Relaxed structures: I-42d ZnSiAs2(110) on I4mm Pb2ZrTiO6(100) [perovskite (110)]

2 cells of ZnSiAs2(110) on 2 of Pb2ZrTiO6(100), with [1-10] along [001]; the film is strained by +4.8% and +4.3% in the plane and −1.8% along its normal. The learned potential PET-MAD placed the film on the substrate, for up to three pairs of terminations. DFT then relaxed up to 6 Å on each side of the interface, with the rest of the substrate held and the rest of the film rigid, and the same atoms of each slab alone.

The interface (48 As, 84 O, 28 Pb, 24 Si, 14 Ti, 24 Zn and 14 Zr atoms), relaxed in r2SCAN+rVV10:
236
Lattice="0 8.287 0 -11.366 0 0 0 0 56" pbc="T T F"
O -7.012 2.398 6.733
O -1.329 2.398 6.733
O -9.551 6.647 6.773
O -3.869 6.647 6.773
Pb -8.245 4.222 7.456
Pb -2.562 4.222 7.456
Pb -8.587 0.2 7.732
Pb -2.904 0.2 7.732
O -5.885 4.531 7.865
O -0.202 4.531 7.865
Zr -11.119 6.495 7.908
Zr -5.436 6.495 7.908
O -11.073 0.46 7.964
O -5.39 0.46 7.964
Ti -5.774 2.329 8
Ti -0.091 2.329 8
O -9.638 2.713 8.848
O -3.955 2.713 8.848
O -7.322 6.805 9.111
O -1.639 6.805 9.111
O -6.788 2.457 9.492
O -1.105 2.457 9.492
O -10.09 6.538 9.546
O -4.407 6.538 9.546
O -8.711 0.429 10.567
O -3.028 0.429 10.567
Zr -8.555 2.402 10.6
Zr -2.872 2.402 10.6
Ti -8.443 6.496 10.597
Ti -2.76 6.496 10.597
Pb -11.206 0.108 10.745
Pb -5.523 0.108 10.745
O -8.335 4.661 10.673
O -2.652 4.661 10.673
Pb -5.781 4.305 10.797
Pb -0.098 4.305 10.797
O -9.904 6.78 12.049
O -7.145 6.78 12.049
O -4.221 6.78 12.049
O -1.462 6.78 12.049
O -9.987 2.637 12.132
O -7.062 2.637 12.132
O -4.304 2.637 12.132
O -1.379 2.637 12.132
Pb -8.524 0.069 13.511
Pb -2.841 0.069 13.511
O -5.683 0.53 13.511
O 0 0.53 13.511
Ti -5.683 2.364 13.511
Ti 0 2.364 13.511
Pb -8.524 4.212 13.511
Pb -2.841 4.212 13.511
O -5.683 4.537 13.511
O 0 4.537 13.511
Zr -5.683 6.49 13.511
Zr 0 6.49 13.511
O -9.987 2.637 14.89
O -7.062 2.637 14.89
O -4.304 2.637 14.89
O -1.379 2.637 14.89
O -9.904 6.78 14.973
O -7.145 6.78 14.973
O -4.221 6.78 14.973
O -1.462 6.78 14.973
Pb -5.683 0.069 16.352
Pb 0 0.069 16.352
O -8.524 0.393 16.352
O -2.841 0.393 16.352
Zr -8.524 2.346 16.352
Zr -2.841 2.346 16.352
Pb -5.683 4.212 16.352
Pb 0 4.212 16.352
O -8.524 4.674 16.352
O -2.841 4.674 16.352
Ti -8.524 6.507 16.352
Ti -2.841 6.507 16.352
O -9.904 6.78 17.732
O -7.145 6.78 17.732
O -4.221 6.78 17.732
O -1.462 6.78 17.732
O -9.987 2.637 17.815
O -7.062 2.637 17.815
O -4.304 2.637 17.815
O -1.379 2.637 17.815
Pb -8.524 0.069 19.194
Pb -2.841 0.069 19.194
O -5.683 0.53 19.194
O 0 0.53 19.194
Ti -5.683 2.364 19.194
Ti 0 2.364 19.194
Pb -8.524 4.212 19.194
Pb -2.841 4.212 19.194
O -5.683 4.537 19.194
O 0 4.537 19.194
Zr -5.683 6.49 19.194
Zr 0 6.49 19.194
O -9.789 6.706 20.534
O -4.13 6.803 20.529
O -9.987 2.637 20.573
O -7.062 2.637 20.573
O -4.304 2.637 20.573
O -1.379 2.637 20.573
O -7.063 6.7 20.825
O -1.395 6.738 20.775
Pb -5.417 0.277 21.883
Pb -11.142 4.427 21.877
Pb -5.57 4.45 21.942
Pb -11.232 0.246 21.99
O -8.637 0.371 21.975
Zr -2.812 2.445 22.046
O -2.922 4.66 21.966
O -2.949 0.448 22.054
Zr -8.477 2.346 22.073
O -8.613 4.671 22.083
Ti -8.521 6.549 22.056
Ti -2.811 6.501 22.073
O -4.573 6.618 23.081
O -10.285 6.665 23.097
O -10.31 2.438 23.195
O -4.619 2.598 23.169
O -1.915 6.663 23.706
O -7.504 2.491 23.871
O -7.68 6.722 23.859
O -1.934 2.532 23.994
O -5.735 0.473 24.48
O -0.338 0.494 24.547
O -0.141 4.421 24.497
O -6.025 4.585 24.548
Ti -5.704 2.317 24.573
Ti -0.087 2.419 24.578
Zr -5.756 6.619 24.63
Zr -0.073 6.407 24.66
Pb -2.73 0.455 25.087
Pb -8.367 4.521 25.076
Pb -8.757 0.218 25.306
Pb -3.089 4.342 25.325
O -4.551 2.582 25.991
O -10.103 6.751 26.097
O -10.523 2.421 26.234
O -4.673 6.529 26.371
As -6.921 0.269 27.56
As -1.277 4.524 27.571
As -1.252 0.515 27.701
Zn -5.558 2.383 27.721
Si -11.295 2.58 27.691
As -6.899 4.627 27.709
Zn -11.193 6.613 27.774
Si -5.53 6.662 27.781
Zn -8.336 0.416 29.542
As -9.73 2.531 29.489
Si -2.683 0.407 29.597
As -4.031 2.433 29.631
Si -8.366 4.537 29.573
Zn -2.649 4.579 29.581
As -4.025 6.68 29.596
As -9.703 6.569 29.669
As -1.199 0.351 31.473
Zn -11.183 2.475 31.498
Si -5.515 2.485 31.512
As -6.897 4.489 31.466
Si -11.203 6.62 31.526
Zn -5.54 6.632 31.536
As -6.902 0.481 31.553
As -1.201 4.607 31.569
Zn -2.663 0.416 33.449
As -4.056 2.541 33.406
Zn -8.346 4.559 33.449
As -9.739 6.685 33.406
Si -8.354 0.411 33.455
As -9.731 2.427 33.497
Si -2.671 4.555 33.455
As -4.048 6.57 33.497
As -6.888 0.356 35.346
As -1.205 4.5 35.346
As -1.215 0.469 35.439
Si -11.194 2.483 35.39
Zn -5.507 2.488 35.394
As -6.898 4.613 35.439
Zn -11.19 6.631 35.394
Si -5.511 6.627 35.39
Zn -8.346 0.416 37.33
Si -2.671 0.411 37.336
As -9.739 2.541 37.287
Si -8.354 4.555 37.336
Zn -2.663 4.559 37.33
As -4.056 6.685 37.287
As -4.048 2.427 37.378
As -9.731 6.57 37.378
As -1.205 0.356 39.227
As -6.888 4.5 39.227
As -6.898 0.469 39.321
Zn -11.19 2.488 39.275
Si -5.511 2.483 39.272
As -1.215 4.613 39.321
Si -11.194 6.627 39.272
Zn -5.507 6.631 39.275
Si -8.354 0.411 41.217
Zn -2.663 0.416 41.212
As -4.056 2.541 41.168
Zn -8.346 4.559 41.212
Si -2.671 4.555 41.217
As -9.739 6.685 41.168
As -9.731 2.427 41.26
As -4.048 6.57 41.26
As -6.888 0.356 43.108
As -1.205 4.5 43.108
As -1.215 0.469 43.202
Si -11.194 2.483 43.153
Zn -5.507 2.488 43.156
As -6.898 4.613 43.202
Zn -11.19 6.631 43.156
Si -5.511 6.627 43.153
Zn -8.342 0.395 45.1
Si -2.682 0.426 45.085
As -4.076 2.432 45.127
As -9.734 2.537 45.06
Zn -2.659 4.538 45.1
Si -8.365 4.569 45.085
As -9.759 6.575 45.127
As -4.051 6.681 45.06
As -1.198 0.375 46.968
Si -5.528 2.491 47.049
As -6.881 4.518 46.968
Si -11.211 6.635 47.049
As -6.853 0.438 47.124
Zn -11.131 2.452 47.105
As -1.17 4.582 47.124
Zn -5.449 6.596 47.105
Zn -3.061 0.315 48.534
Si -8.773 0.532 48.462
Zn -8.744 4.459 48.534
Si -3.09 4.676 48.462
As -4.175 2.614 48.999
As -9.858 6.757 48.999
As -9.852 2.375 49.24
As -4.169 6.518 49.24

The strained slab of I-42d ZnSiAs2(110) alone (48 As, 24 Si and 24 Zn atoms), relaxed in r2SCAN+rVV10:
96
Lattice="0 8.287 0 -11.366 0 0 0 0 35.84" pbc="T T F"
As -7.034 0.285 6.978
As -1.351 4.428 6.978
As -1.333 0.538 7.238
As -7.015 4.683 7.241
Zn -5.949 2.377 7.704
Zn -0.266 6.52 7.702
Si -0.248 2.609 7.794
Si -5.929 6.755 7.794
Zn -8.305 0.351 9.122
As -9.687 2.503 9.101
Zn -2.622 4.494 9.122
As -4.002 6.647 9.101
Si -2.69 0.416 9.177
Si -8.374 4.559 9.179
As -9.74 6.571 9.249
As -4.057 2.427 9.25
As -1.238 0.339 11.092
Zn -11.213 2.45 11.124
Si -5.526 2.486 11.142
As -6.92 4.484 11.093
Si -11.209 6.629 11.141
Zn -5.53 6.594 11.124
As -6.901 0.469 11.171
As -1.218 4.613 11.171
As -4.067 2.533 13.022
As -9.75 6.676 13.022
Si -8.364 0.403 13.071
Zn -2.674 0.408 13.066
As -9.741 2.419 13.114
Si -2.681 4.547 13.071
Zn -8.357 4.551 13.066
As -4.058 6.562 13.114
As -6.899 0.348 14.962
Si -11.205 2.475 15.007
Zn -5.518 2.48 15.01
As -1.216 4.492 14.962
Zn -11.201 6.623 15.01
Si -5.522 6.619 15.007
As -1.226 0.461 15.056
As -6.909 4.604 15.056
Zn -8.357 0.408 16.947
As -9.75 2.533 16.904
Zn -2.674 4.551 16.947
As -4.067 6.676 16.904
Si -2.681 0.403 16.953
As -4.058 2.419 16.995
Si -8.364 4.547 16.953
As -9.741 6.562 16.995
As -1.216 0.348 18.843
As -6.899 4.492 18.843
As -6.909 0.461 18.937
Zn -11.201 2.48 18.891
Si -5.522 2.475 18.888
As -1.226 4.604 18.937
Si -11.205 6.619 18.888
Zn -5.518 6.623 18.891
Si -8.364 0.403 20.834
Zn -2.674 0.408 20.828
As -4.067 2.533 20.785
Si -2.681 4.547 20.834
Zn -8.357 4.551 20.828
As -9.75 6.676 20.785
As -9.741 2.419 20.876
As -4.058 6.562 20.876
As -6.899 0.348 22.725
As -1.216 4.492 22.725
As -1.226 0.461 22.818
Si -11.205 2.475 22.769
Zn -5.518 2.48 22.773
As -6.909 4.604 22.818
Zn -11.201 6.623 22.773
Si -5.522 6.619 22.769
Zn -8.353 0.386 24.716
Si -2.693 0.417 24.701
As -4.087 2.424 24.743
As -9.745 2.529 24.676
Zn -2.67 4.53 24.716
Si -8.376 4.561 24.701
As -9.77 6.567 24.743
As -4.062 6.672 24.676
As -1.209 0.366 26.585
As -6.892 4.51 26.585
As -6.863 0.43 26.741
Zn -11.142 2.444 26.722
Si -5.539 2.483 26.666
As -1.181 4.574 26.741
Si -11.222 6.626 26.666
Zn -5.459 6.588 26.722
Si -8.784 0.524 28.079
Si -3.101 4.668 28.079
Zn -3.072 0.307 28.151
Zn -8.755 4.451 28.151
As -4.186 2.605 28.616
As -9.869 6.749 28.616
As -9.863 2.366 28.857
As -4.18 6.51 28.857
